Relaxed structures from a DFT study of Pt on C's site in SiC (P63mc)

They can include metastable forms and reference structures, such as a clean host or a free molecule. Learned potentials proposed many of the starting structures, and made any amorphous part.

A periodic cell (C47PtSi48, charge -2, atomic moments summing to 0.9 μB), relaxed in r2SCAN:
96
Lattice="0 0 10.0772 9.2335 5.3309 0 0 10.6619 0" pbc="T T T"
Si 6.164 5.335 0
Si 1.534 7.975 0.006
Si 4.604 8 0.005
Si 6.135 10.667 0.005
Si 7.692 13.313 0.005
C 1.577 2.686 1.803
C 7.649 8.009 1.819
C 9.223 15.948 1.822
C 3.081 5.332 1.878
C 6.161 5.333 1.884
C 1.536 7.98 1.888
C 4.603 7.997 1.887
C 3.061 10.653 1.881
C 6.141 10.666 1.887
C 9.219 10.65 1.882
C 4.621 13.328 1.878
C 7.689 13.315 1.888
Si 9.229 7.108 2.295
Si 3.067 1.776 2.501
Si 1.533 4.431 2.501
Si 4.619 4.443 2.513
Si 3.075 7.099 2.53
Si 6.149 7.114 2.513
Si 1.52 9.762 2.521
Si 4.602 9.774 2.522
Si 7.676 9.761 2.521
Si 6.147 12.44 2.53
Si 9.227 12.425 2.522
Si 7.698 15.095 2.515
C 1.552 4.547 4.372
C 4.649 4.46 4.393
C 3.09 7.095 4.417
C 6.098 7.121 4.407
C 1.566 9.674 4.411
C 4.6 9.774 4.412
C 7.621 9.845 4.411
C 3.185 12.393 4.37
C 9.228 12.422 4.413
C 6.155 12.455 4.417
C 7.679 15.05 4.409
Pt 0.216 1.909 4.492
Si 6.174 5.34 5.024
Si 1.551 7.934 5.037
Si 4.585 8.005 5.034
Si 9.214 10.643 5.023
Si 3.055 10.652 5.023
Si 6.109 10.702 5.036
Si 7.69 13.296 5.034
Si 4.619 2.701 5.055
Si 3.108 5.31 5.055
Si 7.514 8.11 5.109
Si 0.014 10.456 5.109
Si 2.075 2.966 5.257
C 6.152 5.328 6.919
C 3.085 5.363 6.942
C 1.532 7.974 6.927
C 4.601 8.004 6.924
C 9.226 10.648 6.917
C 3.063 10.661 6.917
C 6.133 10.665 6.926
C 4.649 13.316 6.942
C 7.695 13.309 6.924
C 1.538 2.663 7.044
C 7.637 8.013 6.987
C 9.221 15.933 6.987
Si 3.104 3.567 7.515
Si 7.689 6.215 7.548
Si 1.54 6.207 7.56
Si 4.616 6.231 7.56
Si 3.061 8.877 7.552
Si 6.116 8.901 7.572
Si 9.216 8.873 7.554
Si 1.521 11.539 7.554
Si 7.68 11.538 7.552
Si 4.608 11.556 7.56
Si 6.168 14.207 7.56
Si 9.229 14.172 7.573
C 3.116 3.575 9.427
C 7.692 6.217 9.437
C 3.064 8.878 9.448
C 9.223 8.886 9.443
C 1.535 11.539 9.443
C 7.682 11.54 9.448
C 1.535 6.203 9.455
C 4.627 6.228 9.455
C 0 8.844 9.451
C 6.12 8.904 9.451
C 4.601 11.553 9.455
C 6.169 14.219 9.455
Si 1.564 2.679 10.022
Si 7.669 8.004 10.041
Si 9.228 15.967 10.043
Si 4.617 2.675 10.073
Si 3.087 5.325 10.073
Si 9.223 10.65 10.076
Si 3.062 10.658 10.075

A periodic cell (C47PtSi48, charge -1, atomic moments summing to 0.4 μB), relaxed in r2SCAN:
96
Lattice="0 0 10.0772 9.2335 5.3309 0 0 10.6619 0" pbc="T T T"
Si 1.534 7.979 0.004
Si 4.606 7.997 0.003
Si 6.139 10.665 0.003
Si 7.69 13.316 0.005
C 1.578 2.688 1.797
C 7.652 8.01 1.832
C 9.224 15.948 1.833
C 3.08 5.333 1.877
C 6.162 5.334 1.88
C 1.533 7.98 1.889
C 4.604 7.993 1.888
C 3.062 10.651 1.879
C 6.139 10.663 1.888
C 9.217 10.653 1.879
C 4.62 13.327 1.878
C 7.685 13.316 1.889
Si 9.228 7.105 2.262
Si 3.07 1.776 2.488
Si 1.535 4.437 2.49
Si 4.62 4.444 2.506
Si 3.071 7.1 2.527
Si 6.147 7.11 2.512
Si 1.521 9.759 2.514
Si 4.601 9.768 2.519
Si 7.674 9.764 2.514
Si 6.145 12.435 2.527
Si 9.222 12.427 2.52
Si 7.693 15.094 2.513
C 1.518 4.522 4.365
C 4.644 4.458 4.384
C 3.076 7.099 4.418
C 6.115 7.109 4.408
C 1.529 9.727 4.411
C 4.6 9.764 4.412
C 7.652 9.786 4.411
C 3.128 12.38 4.363
C 6.143 12.438 4.418
C 9.217 12.429 4.413
C 7.673 15.063 4.409
Pt 0.3 1.942 4.471
Si 6.158 5.331 5.03
Si 1.535 7.955 5.038
Si 4.586 7.997 5.036
Si 3.056 10.643 5.029
Si 6.119 10.678 5.037
Si 9.208 10.652 5.029
Si 7.678 13.297 5.037
Si 4.597 2.697 5.059
Si 3.097 5.303 5.057
Si 7.554 8.042 5.106
Si 9.201 15.841 5.11
Si 2.155 3.024 5.322
C 6.149 5.326 6.921
C 3.081 5.37 6.946
C 1.528 7.981 6.924
C 4.605 8.003 6.923
C 3.064 10.658 6.918
C 6.138 10.658 6.923
C 9.224 10.651 6.918
C 4.652 13.309 6.947
C 7.695 13.312 6.923
C 7.648 8.003 6.972
C 9.216 15.945 6.975
C 1.534 2.663 7.056
Si 3.114 3.574 7.531
Si 1.538 6.213 7.562
Si 4.616 6.232 7.562
Si 7.683 6.212 7.558
Si 3.062 8.876 7.553
Si 6.121 8.898 7.572
Si 9.216 8.879 7.561
Si 1.526 11.536 7.561
Si 7.68 11.539 7.554
Si 4.611 11.55 7.562
Si 6.167 14.206 7.563
Si 9.228 14.176 7.574
C 3.119 3.576 9.43
C 7.694 6.218 9.442
C 3.067 8.875 9.448
C 6.128 8.898 9.449
C 9.224 8.889 9.444
C 1.538 11.538 9.444
C 7.682 11.544 9.448
C 1.534 6.207 9.455
C 4.626 6.227 9.455
C 4.604 11.55 9.455
C 6.168 14.219 9.455
C 9.232 14.183 9.451
Si 1.565 2.68 10.013
Si 7.675 8.003 10.044
Si 9.23 15.971 10.045
Si 4.62 2.673 10.072
Si 3.087 5.328 10.072
Si 6.161 5.333 10.073
Si 3.066 10.654 10.072
Si 9.222 10.655 10.072

A periodic cell (C47PtSi48, charge -1, atomic moments summing to 1.5 μB), relaxed in r2SCAN:
96
Lattice="0 0 10.0772 9.2335 5.3309 0 0 10.6619 0" pbc="T T T"
Si 4.629 2.675 0.005
Si 0 5.32 0
Si 3.093 5.336 0.005
Si 6.167 5.336 0.001
Si 1.538 7.981 0.006
Si 4.606 8.005 0.006
Si 3.068 10.666 0
Si 6.141 10.667 0.005
Si 7.697 13.312 0.007
C 1.578 2.687 1.816
C 7.656 8.018 1.813
C 0.001 10.617 1.815
C 4.627 2.67 1.886
C 0 5.319 1.89
C 3.088 5.336 1.886
C 6.166 5.336 1.892
C 1.54 7.983 1.887
C 4.608 8 1.887
C 3.068 10.666 1.89
C 6.145 10.668 1.886
C 7.694 13.316 1.888
Si -0.001 1.777 2.272
Si 3.077 1.787 2.513
Si 1.547 4.436 2.513
Si 4.624 4.446 2.52
Si 3.078 7.107 2.525
Si 6.156 7.119 2.514
Si 1.528 9.764 2.514
Si 4.607 9.776 2.522
Si 7.681 9.767 2.513
Si 6.155 12.438 2.525
Si 9.232 12.428 2.522
Si 7.706 15.098 2.515
C 1.588 4.516 4.404
C 4.633 4.451 4.414
C 0 7.089 4.415
C 3.081 7.107 4.412
C 6.07 7.119 4.406
C 1.581 9.683 4.406
C 4.602 9.782 4.414
C 7.637 9.854 4.405
C 3.169 12.442 4.404
C 6.157 12.442 4.412
C 7.663 15.025 4.407
Pt 0.007 1.784 4.45
Si 6.175 5.341 5.029
Si 3.115 5.358 5.038
Si 1.549 7.943 5.038
Si 4.574 8.014 5.036
Si 9.232 10.643 5.029
Si 3.064 10.668 5.029
Si 6.116 10.697 5.038
Si 4.66 13.345 5.038
Si 7.689 13.28 5.037
Si 1.8 2.812 5.136
Si 7.447 8.146 5.131
Si 0.009 10.377 5.131
C 0 5.322 6.918
C 3.095 5.341 6.926
C 6.163 5.334 6.918
C 1.54 7.974 6.927
C 4.602 8.006 6.926
C 3.071 10.664 6.918
C 6.138 10.672 6.927
C 4.634 13.336 6.926
C 7.696 13.308 6.927
C 1.583 2.689 6.997
C 7.65 8.023 6.995
C 0.002 10.607 6.995
Si 1.538 0.888 7.549
Si 0.002 3.552 7.548
Si 7.699 6.22 7.547
Si 3.117 3.576 7.577
Si 1.547 6.204 7.558
Si 4.626 6.231 7.558
Si 0.003 8.84 7.579
Si 3.064 8.884 7.558
Si 6.12 8.907 7.579
Si 7.689 11.537 7.558
Si 4.609 11.563 7.559
Si 6.171 14.216 7.558
C 0.002 3.556 9.438
C 7.696 6.219 9.436
C 1.542 11.55 9.438
C 3.117 3.576 9.452
C 1.545 6.206 9.454
C 4.629 6.23 9.453
C 0.002 8.842 9.452
C 3.067 8.886 9.452
C 6.121 8.906 9.451
C 7.69 11.538 9.453
C 4.608 11.561 9.454
C 6.172 14.219 9.453
Si 1.563 2.679 10.032
Si 7.672 8.009 10.032
Si 0.001 10.634 10.033

A periodic cell (C47PtSi48, charge +1, atomic moments summing to 0.5 μB), relaxed in r2SCAN:
96
Lattice="0 0 10.0772 9.2335 5.3309 0 0 10.6619 0" pbc="T T T"
Si 0.001 5.327 0.004
Si 3.089 5.336 0.005
Si 6.158 5.33 0.005
Si 1.54 7.982 0.008
Si 4.606 8.001 0.008
Si 3.077 10.662 0.003
Si 6.146 10.668 0.008
Si 4.628 13.332 0.005
Si 7.695 13.313 0.008
C 1.606 2.702 1.806
C 7.645 8.025 1.817
C 0.002 10.599 1.816
C 0.001 5.322 1.897
C 3.088 5.336 1.889
C 6.163 5.333 1.899
C 1.541 7.986 1.892
C 4.61 8 1.893
C 3.072 10.664 1.897
C 6.149 10.665 1.892
C 4.628 13.33 1.89
C 7.696 13.316 1.893
Si 0.016 1.782 2.057
Si 3.088 1.784 2.507
Si 1.552 4.445 2.507
Si 4.621 4.443 2.519
Si 0 7.1 2.52
Si 3.079 7.108 2.517
Si 6.148 7.114 2.51
Si 1.535 9.761 2.51
Si 4.612 9.775 2.521
Si 7.684 9.774 2.51
Si 6.157 12.436 2.517
Si 7.698 15.091 2.509
Pt 9.204 7.094 4.294
C 4.624 4.445 4.415
C 1.56 4.47 4.412
C 3.076 7.109 4.41
C 6.116 7.111 4.417
C 1.553 9.738 4.415
C 4.607 9.775 4.417
C 7.672 9.801 4.416
C 3.113 12.44 4.412
C 6.155 12.434 4.41
C 9.232 12.427 4.417
C 7.678 15.066 4.416
Si 0.001 5.327 5.046
Si 6.156 5.329 5.048
Si 3.105 5.352 5.044
Si 1.544 7.956 5.046
Si 4.577 8.008 5.045
Si 3.076 10.661 5.046
Si 6.123 10.685 5.046
Si 4.649 13.338 5.044
Si 7.686 13.285 5.045
Si 1.737 2.778 5.151
Si 7.467 8.124 5.182
Si 9.232 15.738 5.176
C 0 5.328 6.926
C 3.088 5.336 6.926
C 6.156 5.329 6.927
C 1.538 7.981 6.929
C 4.605 8.001 6.929
C 3.076 10.66 6.926
C 6.144 10.666 6.929
C 4.628 13.33 6.926
C 7.694 13.312 6.928
C 1.568 2.681 6.982
C 7.657 8.016 7.004
C -0.001 10.618 7
Si 0 3.567 7.567
Si 3.12 3.576 7.582
Si 1.545 6.209 7.566
Si 4.621 6.226 7.567
Si 7.682 6.21 7.57
Si 0 8.832 7.593
Si 3.067 8.883 7.567
Si 6.111 8.909 7.595
Si 1.552 11.541 7.566
Si 7.689 11.54 7.567
Si 4.612 11.558 7.566
Si 6.166 14.213 7.566
C 0.003 3.558 9.445
C 3.114 3.573 9.445
C 7.691 6.215 9.447
C 1.546 11.548 9.444
C 1.545 6.21 9.458
C 4.625 6.227 9.459
C 0.002 8.844 9.454
C 3.069 8.885 9.459
C 6.123 8.904 9.456
C 7.692 11.54 9.459
C 4.613 11.558 9.458
C 6.168 14.215 9.459
Si 1.571 2.682 10.017
Si 7.668 8.011 10.023
Si 0.001 10.629 10.022

A periodic cell (C91PtSi92), relaxed in r2SCAN:
184
Lattice="1.5389 7.9964 10.0772 10.7724 7.9964 0 -9.2335 10.6619 0" pbc="T T T"
Si -3.081 5.332 0.002
Si 0.001 5.335 0.003
Si -4.614 7.995 0.002
Si -1.538 7.997 0.003
Si 1.539 7.999 0.001
Si 4.614 7.996 0.004
Si -3.073 10.663 0.001
Si 0.002 10.664 0.003
Si 3.079 10.66 0
Si 6.155 10.659 0
Si -4.615 13.33 0.003
Si -1.54 13.328 0.007
Si 1.539 13.327 0
Si 4.618 13.325 0.001
C 7.625 8.068 1.831
C 0.032 15.899 1.831
C -3.133 15.962 1.85
C 1.558 2.693 1.884
C -0.003 5.341 1.89
C 3.069 5.34 1.886
C -4.61 7.996 1.89
C -1.538 7.999 1.889
C 1.534 8 1.887
C 4.605 7.99 1.888
C -6.123 10.663 1.887
C -3.068 10.66 1.888
C 0.003 10.664 1.889
C 3.081 10.659 1.887
C 6.15 10.669 1.889
C 9.222 10.704 1.885
C -4.624 13.316 1.89
C -1.551 13.322 1.891
C 1.544 13.315 1.889
C 4.62 13.318 1.888
C 7.686 13.338 1.889
C 3.11 15.959 1.886
Pt 1.151 18.43 2.03
Si -1.549 4.473 2.522
Si 1.543 4.468 2.521
Si -3.075 7.113 2.52
Si 0.001 7.117 2.518
Si 3.076 7.115 2.514
Si 6.155 7.069 2.53
Si -4.589 9.771 2.523
Si -1.533 9.776 2.518
Si 1.54 9.776 2.514
Si 4.616 9.763 2.516
Si 7.688 9.791 2.517
Si -6.152 12.437 2.526
Si -3.077 12.437 2.519
Si -0.008 12.444 2.517
Si 3.079 12.431 2.518
Si 6.154 12.437 2.52
Si -4.636 15.094 2.508
Si -1.572 15.128 2.532
Si 1.553 15.088 2.517
Si 4.64 15.082 2.523
Si 10.784 9.923 2.563
Si 3.215 17.702 2.564
Si -0.726 17.349 2.806
C 1.541 4.45 4.413
C -0.002 7.11 4.411
C 3.074 7.111 4.41
C -4.609 9.773 4.416
C -1.535 9.775 4.411
C 1.541 9.776 4.408
C 4.616 9.776 4.412
C 7.699 9.773 4.416
C -6.154 12.44 4.418
C -3.08 12.434 4.415
C 0.001 12.44 4.413
C 3.078 12.441 4.412
C 6.156 12.439 4.415
C 9.229 12.446 4.413
C -4.617 15.103 4.407
C -1.541 15.083 4.434
C 1.542 15.107 4.417
C 4.621 15.099 4.415
C 7.694 15.106 4.412
C -3.099 17.779 4.431
C 3.107 17.761 4.441
C 1.547 20.465 4.44
C -0.018 17.759 4.497
Si -0.002 5.334 5.033
Si -1.541 7.998 5.031
Si 1.538 7.999 5.026
Si 4.606 8.003 5.041
Si -3.073 10.662 5.037
Si 0.003 10.666 5.029
Si 3.078 10.666 5.03
Si 6.154 10.662 5.036
Si 9.226 10.672 5.048
Si -4.612 13.33 5.037
Si -1.541 13.314 5.049
Si 1.538 13.326 5.037
Si 4.618 13.324 5.039
Si 7.692 13.331 5.039
Si -6.149 15.996 5.029
Si -3.078 15.993 5.04
Si 6.157 15.992 5.037
Si 1.55 18.664 5.034
Si -0.001 15.96 5.088
Si 3.084 15.982 5.051
Si -1.567 18.673 5.085
Si 4.635 18.664 5.053
Si 3.092 21.338 5.052
C 1.541 8.001 6.915
C -3.076 10.663 6.924
C 0.001 10.67 6.916
C 3.078 10.669 6.918
C 6.154 10.663 6.925
C -4.614 13.327 6.927
C -1.538 13.322 6.938
C 1.539 13.329 6.927
C 4.615 13.328 6.925
C 7.692 13.328 6.926
C 10.77 13.326 6.917
C -6.147 15.991 6.915
C -3.077 15.992 6.931
C 3.079 15.99 6.934
C 6.153 15.994 6.921
C 9.229 15.993 6.916
C -4.617 18.661 6.929
C 1.543 18.66 6.926
C 4.623 18.661 6.934
C -0.002 21.324 6.928
C 3.086 21.327 6.932
C 0.002 15.983 6.958
C -1.546 18.664 6.957
Si -0.008 8.895 7.523
Si 3.088 8.896 7.534
Si -7.689 16.872 7.521
Si -1.54 11.549 7.56
Si 7.693 11.549 7.558
Si 1.54 11.553 7.553
Si 4.619 11.554 7.556
Si -3.077 14.215 7.56
Si 0 14.206 7.573
Si 3.078 14.214 7.563
Si 6.153 14.219 7.555
Si 9.232 14.217 7.554
Si -4.614 16.883 7.555
Si -1.542 16.879 7.57
Si 1.542 16.882 7.566
Si 4.618 16.882 7.561
Si 7.689 16.884 7.551
Si 0.003 19.549 7.565
Si 3.082 19.548 7.561
Si 6.161 19.548 7.562
Si -3.083 19.553 7.57
Si 1.54 22.209 7.553
Si 4.624 22.214 7.559
C 3.103 8.904 9.427
C 1.54 11.555 9.449
C 6.15 14.221 9.442
C 9.235 14.217 9.449
C 7.685 16.884 9.439
C 10.762 16.9 9.41
C -1.538 22.207 9.446
C 1.539 22.203 9.44
C 3.09 24.859 9.409
C -1.54 11.551 9.454
C 4.619 11.554 9.451
C -3.079 14.216 9.454
C -0.001 14.213 9.463
C 3.076 14.217 9.455
C -4.613 16.882 9.451
C -1.539 16.88 9.46
C 1.54 16.884 9.457
C 4.616 16.881 9.451
C -3.077 19.549 9.46
C 0.003 19.547 9.455
C 3.081 19.546 9.453
C 6.157 19.547 9.454
C 4.62 22.211 9.452
Si 1.554 8.005 9.897
Si 0.001 10.673 10.071
Si 3.08 10.675 10.071
Si 4.618 13.332 10.075
Si 7.68 13.321 10.066
Si 9.226 16.002 10.053
Si -4.608 18.656 10.074
Si 1.545 23.978 10.053
Si 4.627 23.985 10.071

A periodic cell (C91PtSi92, charge +2), relaxed in r2SCAN:
184
Lattice="1.5389 7.9964 10.0772 10.7724 7.9964 0 -9.2335 10.6619 0" pbc="T T T"
Si -3.08 5.337 0.001
Si -0.001 5.34 0.005
Si 3.079 5.338 0.003
Si 6.147 5.327 0.002
Si -4.61 7.992 0.003
Si -1.537 7.997 0.004
Si 1.535 7.999 0.003
Si 4.608 7.997 0.001
Si -3.07 10.659 0.001
Si 0.003 10.661 0.003
Si 3.077 10.661 0.003
Si 6.155 10.661 0.003
Si -4.618 13.328 0.006
Si -1.544 13.32 0
Si 1.539 13.325 0.002
Si 4.621 13.321 0.001
Pt 1.541 18.656 1.636
C 1.566 2.704 1.889
C -0.002 5.34 1.896
C 3.086 5.347 1.892
C -4.614 7.995 1.892
C -1.538 7.997 1.894
C 1.535 8 1.893
C 4.599 8.001 1.89
C 7.647 8.001 1.886
C -6.109 10.666 1.891
C -3.06 10.661 1.889
C 0.006 10.66 1.891
C 3.075 10.661 1.892
C 6.153 10.659 1.891
C 9.206 10.698 1.888
C -4.615 13.326 1.893
C -1.543 13.309 1.888
C 1.539 13.324 1.89
C 4.621 13.311 1.888
C 7.683 13.338 1.888
C -0.02 15.949 1.888
C -3.083 15.989 1.89
C 3.096 15.95 1.888
Si -1.558 4.482 2.525
Si 1.554 4.484 2.526
Si -3.077 7.111 2.521
Si 0 7.118 2.524
Si 3.068 7.119 2.526
Si 6.112 7.102 2.524
Si -4.572 9.766 2.529
Si -1.528 9.773 2.522
Si 1.54 9.773 2.524
Si 4.612 9.777 2.522
Si 7.679 9.78 2.535
Si -6.143 12.446 2.537
Si -3.078 12.431 2.525
Si 0.001 12.434 2.521
Si 3.078 12.434 2.521
Si 6.155 12.433 2.524
Si -4.619 15.103 2.522
Si -1.566 15.067 2.527
Si 1.539 15.087 2.536
Si 4.643 15.068 2.527
Si 10.772 10.013 2.612
Si -0.209 17.649 2.611
Si 3.288 17.648 2.614
C 1.541 4.449 4.417
C -0.001 7.11 4.425
C 3.074 7.112 4.427
C -4.611 9.773 4.42
C -1.537 9.773 4.415
C 1.539 9.772 4.426
C 4.616 9.774 4.416
C 7.694 9.771 4.424
C -6.156 12.439 4.426
C -3.078 12.435 4.418
C 0 12.443 4.414
C 3.077 12.443 4.414
C 6.154 12.436 4.418
C 9.224 12.443 4.414
C -4.614 15.102 4.413
C -1.541 15.098 4.418
C 1.539 15.106 4.425
C 4.619 15.099 4.418
C 7.689 15.103 4.413
C -3.081 17.766 4.413
C -0.023 17.756 4.449
C 3.101 17.757 4.45
C 1.539 20.463 4.449
Si -0.008 5.328 5.03
Si -1.55 7.996 5.027
Si 1.536 7.998 5.04
Si 4.621 7.998 5.029
Si -3.073 10.662 5.043
Si -0.003 10.67 5.027
Si 3.079 10.671 5.027
Si 6.151 10.664 5.044
Si -4.61 13.327 5.044
Si -1.541 13.322 5.043
Si 1.538 13.325 5.043
Si 4.617 13.324 5.043
Si 7.686 13.33 5.042
Si -6.146 15.991 5.03
Si -3.078 15.989 5.043
Si 6.155 15.992 5.045
Si 1.539 18.659 5.03
Si 9.214 10.675 5.062
Si -0.004 15.971 5.064
Si 3.082 15.971 5.065
Si -1.559 18.664 5.062
Si 4.638 18.666 5.065
Si 3.094 21.338 5.063
C -3.077 10.661 6.931
C -0.004 10.681 6.914
C 3.082 10.681 6.914
C 6.154 10.663 6.931
C -4.612 13.325 6.93
C -1.539 13.329 6.93
C 1.539 13.328 6.931
C 4.617 13.33 6.93
C 7.691 13.328 6.93
C 10.758 13.316 6.914
C -6.141 15.982 6.915
C -3.077 15.992 6.929
C -0.002 15.987 6.94
C 3.077 15.988 6.941
C 6.151 15.992 6.93
C 9.215 15.988 6.913
C -4.599 18.654 6.914
C -1.541 18.657 6.939
C 1.54 18.658 6.917
C 4.621 18.659 6.941
C -0.007 21.324 6.939
C 3.081 21.327 6.939
C 1.538 7.998 6.987
Si -0.063 8.922 7.494
Si 3.139 8.922 7.495
Si -7.694 16.812 7.494
Si -1.547 11.56 7.56
Si 1.539 11.558 7.555
Si 4.624 11.561 7.561
Si 7.689 11.553 7.566
Si -3.077 14.215 7.562
Si -0.001 14.212 7.568
Si 3.078 14.213 7.568
Si 6.153 14.218 7.562
Si 9.224 14.214 7.553
Si -4.609 16.879 7.554
Si -1.54 16.878 7.567
Si 1.538 16.881 7.563
Si 4.616 16.88 7.566
Si 7.681 16.884 7.558
Si 0.001 19.544 7.56
Si 3.079 19.545 7.561
Si 6.16 19.547 7.566
Si -3.069 19.552 7.565
Si 1.534 22.203 7.561
Si 4.627 22.203 7.562
Si 1.538 7.997 9.42
C 3.126 8.914 9.408
C 10.723 16.91 9.406
C 3.077 24.822 9.407
C -1.542 11.555 9.454
C 1.539 11.554 9.453
C 4.618 11.556 9.456
C -3.079 14.216 9.455
C 0 14.216 9.46
C 3.077 14.216 9.46
C 6.155 14.218 9.455
C 9.231 14.215 9.45
C -4.614 16.881 9.452
C -1.538 16.88 9.458
C 1.538 16.883 9.455
C 4.612 16.881 9.457
C 7.688 16.881 9.453
C -3.073 19.547 9.458
C 0.003 19.544 9.452
C 3.078 19.547 9.453
C 6.157 19.543 9.457
C -1.542 22.211 9.458
C 1.536 22.208 9.454
C 4.621 22.208 9.455
Si -0.002 10.688 10.072
Si 3.079 10.689 10.073
Si 9.21 15.981 10.07
Si -4.594 18.647 10.074
Si 1.516 23.975 10.072
Si 4.639 23.975 10.072

A periodic cell (C91PtSi92, charge -1, atomic moments summing to 0.5 μB), relaxed in r2SCAN:
184
Lattice="1.5389 7.9964 10.0772 10.7724 7.9964 0 -9.2335 10.6619 0" pbc="T T T"
Si -3.08 5.332 0
Si 0.002 5.33 0
Si -4.616 8 0.001
Si -1.536 7.999 0
Si 4.619 7.997 0.004
Si -3.075 10.668 0
Si 0.003 10.668 -0.001
Si -4.618 13.332 0.002
Si -1.538 13.333 0.007
C 7.632 8.069 1.832
C 0.04 15.908 1.83
C 1.554 2.687 1.884
C -0.001 5.338 1.886
C 3.072 5.34 1.882
C -4.612 7.999 1.888
C -1.538 8 1.885
C 1.536 8.001 1.882
C 4.613 7.989 1.887
C -6.129 10.662 1.891
C -3.068 10.664 1.885
C 0.004 10.668 1.884
C 3.085 10.661 1.883
C 6.154 10.669 1.887
C 9.228 10.698 1.883
C -4.623 13.318 1.889
C -1.55 13.333 1.891
C 1.547 13.322 1.886
C 4.623 13.319 1.885
C 7.687 13.339 1.886
C -3.124 15.968 1.851
C 3.11 15.967 1.887
Pt 1.192 18.444 1.955
Si -1.548 4.465 2.516
Si 1.545 4.46 2.515
Si -3.077 7.114 2.515
Si 0.001 7.115 2.51
Si 3.081 7.116 2.507
Si 6.181 7.071 2.528
Si -4.593 9.778 2.519
Si -1.532 9.78 2.511
Si 1.542 9.779 2.506
Si 4.621 9.763 2.511
Si 7.697 9.787 2.518
Si -6.154 12.436 2.525
Si -3.074 12.443 2.515
Si 3.079 12.435 2.513
Si 6.156 12.436 2.518
Si -0.007 12.453 2.511
Si -4.629 15.097 2.503
Si 1.555 15.1 2.519
Si 4.636 15.086 2.52
Si -1.556 15.152 2.531
Si 10.787 9.886 2.574
Si 3.19 17.719 2.588
Si -0.652 17.392 2.817
C 1.542 4.451 4.407
C -0.003 7.11 4.4
C 3.074 7.111 4.4
C -4.607 9.774 4.413
C -1.535 9.776 4.404
C 1.542 9.778 4.398
C 4.616 9.776 4.407
C 7.699 9.768 4.42
C -6.155 12.438 4.42
C -3.08 12.434 4.412
C 0.001 12.445 4.404
C 3.078 12.445 4.406
C 6.156 12.437 4.413
C 9.226 12.446 4.407
C -4.615 15.103 4.401
C -1.544 15.081 4.432
C 1.538 15.114 4.422
C 4.622 15.097 4.413
C 7.69 15.106 4.405
C -3.101 17.777 4.427
C 3.126 17.75 4.464
C 1.546 20.48 4.453
C -0.053 17.739 4.552
Si -0.005 5.332 5.023
Si -1.543 7.996 5.02
Si 1.538 8 5.013
Si 4.607 8 5.034
Si -3.072 10.662 5.034
Si 0.005 10.671 5.018
Si 3.078 10.669 5.021
Si 6.156 10.659 5.034
Si -4.614 13.33 5.034
Si -1.542 13.316 5.044
Si 1.538 13.332 5.033
Si 4.618 13.325 5.036
Si 7.691 13.332 5.035
Si -6.146 15.995 5.019
Si -3.076 15.993 5.037
Si 6.154 15.994 5.035
Si 1.539 18.656 4.995
Si 9.229 10.673 5.051
Si -0.015 15.96 5.103
Si 3.088 15.981 5.059
Si -1.575 18.663 5.101
Si 4.637 18.66 5.063
Si 3.089 21.34 5.056
C 1.54 8.001 6.896
C -3.074 10.664 6.921
C 0.002 10.678 6.897
C 3.077 10.674 6.905
C 6.151 10.664 6.924
C -4.61 13.33 6.925
C -1.537 13.323 6.935
C 1.54 13.329 6.925
C 4.615 13.329 6.924
C 7.69 13.327 6.923
C 10.765 13.324 6.903
C -6.139 15.99 6.9
C -3.075 15.995 6.929
C 3.079 15.989 6.941
C 6.153 15.996 6.919
C 9.223 15.989 6.899
C -4.615 18.661 6.918
C 1.543 18.661 6.913
C 4.628 18.665 6.942
C -0.005 21.326 6.931
C 3.089 21.329 6.936
C 0.003 15.978 6.971
C -1.552 18.67 6.97
Si -0.017 8.901 7.495
Si 3.091 8.899 7.517
Si 1.539 11.553 7.546
Si 9.233 14.218 7.546
Si -7.688 16.864 7.498
Si -4.615 16.886 7.55
Si 7.692 16.884 7.549
Si -1.537 11.55 7.557
Si 7.692 11.549 7.559
Si 4.616 11.554 7.554
Si -3.074 14.218 7.558
Si 0.002 14.205 7.576
Si 3.076 14.215 7.563
Si 6.152 14.22 7.553
Si -1.541 16.882 7.572
Si 1.542 16.888 7.563
Si 4.619 16.884 7.56
Si 0.006 19.548 7.562
Si 3.079 19.548 7.557
Si -3.087 19.555 7.574
Si 6.164 19.552 7.563
Si 1.54 22.211 7.551
Si 4.626 22.216 7.558
C 3.107 8.909 9.394
C 1.54 11.552 9.444
C 4.615 11.554 9.449
C 6.152 14.222 9.441
C 9.237 14.219 9.443
C -4.614 16.885 9.448
C 7.688 16.883 9.436
C 10.743 16.914 9.36
C -1.539 22.209 9.447
C 1.539 22.208 9.439
C 3.093 24.844 9.365
C -1.539 11.553 9.451
C -3.076 14.22 9.452
C 0.001 14.213 9.464
C 3.077 14.217 9.454
C -1.538 16.884 9.462
C 1.542 16.886 9.455
C 4.619 16.882 9.451
C 3.083 19.549 9.451
C 6.162 19.55 9.453
C -3.083 19.551 9.463
C 0.004 19.551 9.454
C 4.624 22.214 9.451
Si 1.538 8.005 9.842
Si 0.001 10.663 10.065
Si 3.076 10.664 10.068
Si 4.619 13.331 10.073
Si 7.685 13.325 10.066
Si 3.08 15.997 10.075
Si 9.24 16.006 10.051
Si -4.621 18.66 10.074
Si 4.621 18.659 10.074
Si 7.699 18.654 10.076
Si 3.079 21.329 10.075
Si 6.16 21.324 10.076
Si 1.555 23.991 10.051
Si 4.62 23.993 10.068
